Relaxed crystal structures

Hf3Ru3GeAs2 (P-62m), relaxed in r2SCAN:
{"group": "P-62m", "cell": {"a": 6.571, "c": 3.874}, "sites": [["Hf", "3f", 0.4214, 0, 0], ["Ru", "3g", 0.7544, 0, 0.5], ["Ge", "1a", 0, 0, 0], ["As", "2d", "1/3", "2/3", 0.5]]}

Hf3Ru3GeSb2 (P-62m), relaxed in r2SCAN:
{"group": "P-62m", "cell": {"a": 6.803, "c": 3.987}, "sites": [["Hf", "3f", 0.4037, 0, 0], ["Ru", "3g", 0.7648, 0, 0.5], ["Ge", "1a", 0, 0, 0], ["Sb", "2d", "1/3", "2/3", 0.5]]}

Hf3Os3GeAs2 (P-62m), relaxed in r2SCAN:
{"group": "P-62m", "cell": {"a": 6.55, "c": 3.931}, "sites": [["Hf", "3f", 0.4231, 0, 0], ["Os", "3g", 0.7544, 0, 0.5], ["Ge", "1a", 0, 0, 0], ["As", "2d", "1/3", "2/3", 0.5]]}

Hf3Ru3SiAs2 (P-62m), relaxed in r2SCAN:
{"group": "P-62m", "cell": {"a": 6.59, "c": 3.787}, "sites": [["Hf", "3f", 0.4144, 0, 0], ["Ru", "3g", 0.7587, 0, 0.5], ["Si", "1a", 0, 0, 0], ["As", "2d", "1/3", "2/3", 0.5]]}

Hf3Ru3SnAs2 (P-62m), relaxed in r2SCAN:
{"group": "P-62m", "cell": {"a": 6.585, "c": 4.074}, "sites": [["Hf", "3f", 0.448, 0, 0], ["Ru", "3g", 0.7437, 0, 0.5], ["Sn", "1a", 0, 0, 0], ["As", "2d", "1/3", "2/3", 0.5]]}

Hf3Os3GeSb2 (P-62m), relaxed in r2SCAN:
{"group": "P-62m", "cell": {"a": 6.778, "c": 4.035}, "sites": [["Hf", "3f", 0.4055, 0, 0], ["Os", "3g", 0.7649, 0, 0.5], ["Ge", "1a", 0, 0, 0], ["Sb", "2d", "1/3", "2/3", 0.5]]}
